Relaxed structures: Fm-3m VN(100) on R-3m KNdTe2(10-11)

9 cells of VN(100) on 2 of KNdTe2(10-11), with [011] along [01-1-1]; the film is strained by +2.8% and −2.8% in the plane and +0.3% along its normal. The learned potential PET-MAD placed the film on the substrate, for up to three pairs of terminations. DFT then relaxed up to 6 Å on each side of the interface, with the rest of the substrate held and the rest of the film rigid, and the same atoms of each slab alone.

The interface (12 K, 54 N, 12 Nd, 24 Te and 54 V atoms), relaxed in r2SCAN+rVV10:
156
Lattice="-2.2978 8.223 0 -9.1912 0 0 0 0 50.4" pbc="T T F"
K -6.917 4.517 7.07
Te -4.617 6.844 7.848
Te -9.173 6.899 7.819
Nd -9.213 0.296 9.07
Nd -4.58 0.348 9.125
Te -6.915 2.466 9.941
Te -2.284 2.413 9.996
K -9.227 4.95 10.854
K -4.563 4.934 10.865
Te -6.905 7.367 12.007
Te -2.293 7.377 11.997
Nd -6.893 1.222 12.978
Nd -2.298 1.222 12.978
Te -9.191 3.185 14.002
Te -4.596 3.185 14.002
K -6.893 5.655 14.942
K -2.298 5.655 14.942
Te -9.191 8.125 15.883
Te -4.596 8.125 15.883
Nd -9.191 1.864 16.906
Nd -4.596 1.864 16.906
Te -6.893 3.827 17.93
Te -2.298 3.827 17.93
K -9.191 6.297 18.87
K -4.596 6.297 18.87
Te -9.191 0.544 19.811
Te -4.596 0.544 19.811
Nd -6.893 2.506 20.834
Nd -2.298 2.506 20.834
Te -9.191 4.469 21.857
Te -4.596 4.469 21.857
K -6.893 6.939 22.798
K -2.298 6.939 22.798
Te -6.893 1.186 23.738
Te -2.298 1.186 23.738
Nd -9.191 3.148 24.762
Nd -4.596 3.148 24.762
Te -6.887 5.158 25.731
Te -2.303 5.159 25.725
K -9.236 7.645 26.774
K -4.548 7.603 26.851
Te -4.574 1.904 27.64
Te -9.218 1.881 27.722
Nd -6.925 3.912 28.548
Nd -2.269 3.972 28.556
Te -9.165 5.684 29.647
Te -4.621 5.559 29.86
K -6.866 8.059 30.212
N -8.008 0.422 32.678
N -5.201 1.289 32.721
N -2.401 2.282 32.685
N -8.825 3.139 32.732
N -6.079 3.998 32.716
N -6.845 6.794 32.715
N -9.724 5.831 32.778
N -3.986 7.757 32.796
N -3.243 5.002 32.858
V -5.17 5.737 32.877
V -3.347 0.607 33.04
V -0.583 1.319 33.006
V -6.991 2.229 32.969
V -4.236 3.142 33.013
V -1.495 4.008 32.996
V -7.911 4.986 32.961
V -2.186 6.941 33.017
V -8.683 7.516 32.974
V -8.11 0.489 34.799
V -5.361 1.213 34.802
V -2.503 2.364 34.847
V -8.867 2.978 34.806
V -6.012 4.21 34.784
V -9.561 5.892 34.824
V -6.805 6.741 34.777
V -4.088 7.612 34.834
N -3.496 0.43 34.923
N -0.771 1.271 34.922
N -7.034 2.266 34.897
N -4.356 3.087 34.923
N -1.369 4.073 34.934
V -3.212 4.81 34.852
N -7.842 4.919 34.896
N -4.978 5.881 34.902
N -2.212 6.791 34.909
N -8.62 7.683 34.894
N -8.041 0.458 36.895
N -5.259 1.331 36.907
N -2.43 2.3 36.908
N -8.831 3.142 36.92
N -6.012 4.142 36.905
N -3.23 4.978 36.944
N -9.574 5.958 36.92
N -6.786 6.833 36.904
N -3.963 7.752 36.915
V -3.396 0.538 37.045
V -0.631 1.339 37.021
V -4.258 3.158 36.985
V -7.801 5.021 37.018
V -2.122 6.9 37.031
V -6.959 2.383 37.068
V -1.343 4.202 37.058
V -4.949 6.032 37.062
V -8.527 7.802 37.059
V -8.197 0.223 38.972
N -3.601 0.223 38.972
V -5.388 1.136 38.972
N -0.793 1.136 38.972
N -7.176 2.05 38.972
V -2.58 2.05 38.972
V -8.963 2.963 38.972
N -4.367 2.963 38.972
V -6.154 3.877 38.972
N -1.559 3.877 38.972
N -7.941 4.791 38.972
V -3.346 4.791 38.972
V -9.729 5.704 38.972
N -5.133 5.704 38.972
V -6.92 6.618 38.972
N -2.325 6.618 38.972
N -8.707 7.532 38.972
V -4.112 7.532 38.972
N -8.19 0.228 41.005
N -5.382 1.141 41.005
N -2.574 2.055 41.005
N -8.956 2.969 41.005
N -6.148 3.882 41.005
N -3.339 4.796 41.005
N -9.722 5.71 41.005
N -6.914 6.623 41.005
N -4.105 7.537 41.005
V -3.596 0.228 41.119
V -0.787 1.142 41.119
V -7.17 2.055 41.119
V -4.362 2.969 41.119
V -1.553 3.883 41.119
V -7.936 4.797 41.119
V -5.128 5.71 41.119
V -2.319 6.624 41.119
V -8.702 7.537 41.119
V -8.204 0.213 42.919
V -5.395 1.126 42.919
V -2.587 2.04 42.919
V -8.97 2.954 42.919
V -6.161 3.867 42.919
V -3.353 4.781 42.919
V -9.735 5.694 42.919
V -6.927 6.608 42.919
V -4.119 7.522 42.919
N -3.601 0.218 43.166
N -0.793 1.132 43.166
N -7.176 2.045 43.166
N -4.367 2.959 43.166
N -1.559 3.873 43.166
N -7.942 4.786 43.166
N -5.133 5.7 43.166
N -2.325 6.614 43.166
N -8.708 7.527 43.166

The strained slab of Fm-3m VN(100) alone (54 N and 54 V atoms), relaxed in r2SCAN+rVV10:
108
Lattice="-2.2978 8.223 0 -9.1912 0 0 0 0 24" pbc="T T F"
N -9.838 5.832 6.744
N -8.19 0.406 6.762
N -2.595 2.272 6.77
N -8.987 3.153 6.847
N -6.234 4.026 6.803
N -3.421 5.026 6.815
N -6.942 6.821 6.78
N -4.138 7.745 6.837
N -5.393 1.317 6.852
V -5.29 5.776 7.04
V -8.775 7.518 7.034
V -3.541 0.576 7.068
V -0.792 1.323 7.08
V -7.228 2.15 7.06
V -4.408 3.184 7.087
V -1.702 4.011 7.053
V -8.008 5.043 7.061
V -2.314 6.923 7.053
V -8.258 0.535 8.872
V -5.515 1.198 8.892
V -2.644 2.377 8.909
V -9.004 2.975 8.894
V -6.143 4.193 8.884
V -3.362 4.841 8.888
V -9.753 5.905 8.854
V -6.961 6.79 8.874
N -2.373 6.814 8.945
V -4.255 7.632 8.88
N -3.654 0.444 8.982
N -0.936 1.265 8.989
N -7.168 2.282 8.999
N -4.486 3.089 8.997
N -1.518 4.081 8.988
N -7.995 4.938 8.964
N -5.138 5.886 8.991
N -8.795 7.685 8.961
N -8.199 0.467 10.965
N -5.414 1.332 10.992
N -2.588 2.32 10.98
N -8.999 3.147 11
N -6.166 4.156 10.986
N -3.378 4.993 10.992
N -9.734 5.963 10.966
N -6.932 6.837 10.982
N -4.12 7.756 10.977
V -3.547 0.56 11.125
V -0.82 1.324 11.069
V -7.117 2.391 11.137
V -4.411 3.182 11.072
V -1.5 4.221 11.136
V -7.958 5.029 11.086
V -2.274 6.917 11.114
V -8.688 7.784 11.121
V -5.082 6.043 11.152
V -8.352 0.237 13.044
N -3.757 0.237 13.044
V -5.544 1.151 13.044
N -0.948 1.151 13.044
N -7.331 2.064 13.044
V -2.735 2.064 13.044
V -9.118 2.978 13.044
N -4.523 2.978 13.044
V -6.31 3.892 13.044
N -1.714 3.892 13.044
N -8.097 4.805 13.044
V -3.501 4.805 13.044
V -9.884 5.719 13.044
N -5.288 5.719 13.044
V -7.076 6.633 13.044
N -2.48 6.633 13.044
N -8.863 7.546 13.044
V -4.267 7.546 13.044
N -8.346 0.242 15.078
N -5.537 1.156 15.078
N -2.729 2.07 15.078
N -9.112 2.983 15.078
N -6.303 3.897 15.078
N -3.495 4.81 15.078
N -9.878 5.724 15.078
N -7.069 6.638 15.078
N -4.261 7.551 15.078
V -3.751 0.243 15.191
V -0.943 1.156 15.191
V -7.326 2.07 15.191
V -4.517 2.984 15.191
V -1.709 3.897 15.191
V -8.091 4.811 15.191
V -5.283 5.725 15.191
V -2.475 6.638 15.191
V -8.857 7.552 15.191
V -8.359 0.227 16.992
V -5.551 1.141 16.992
V -2.742 2.054 16.992
V -9.125 2.968 16.992
V -6.316 3.882 16.992
V -3.508 4.795 16.992
V -9.891 5.709 16.992
V -7.082 6.623 16.992
V -4.274 7.536 16.992
N -3.757 0.232 17.239
N -0.949 1.146 17.239
N -7.331 2.06 17.239
N -4.523 2.973 17.239
N -1.714 3.887 17.239
N -8.097 4.801 17.239
N -5.289 5.714 17.239
N -2.48 6.628 17.239
N -8.863 7.542 17.239
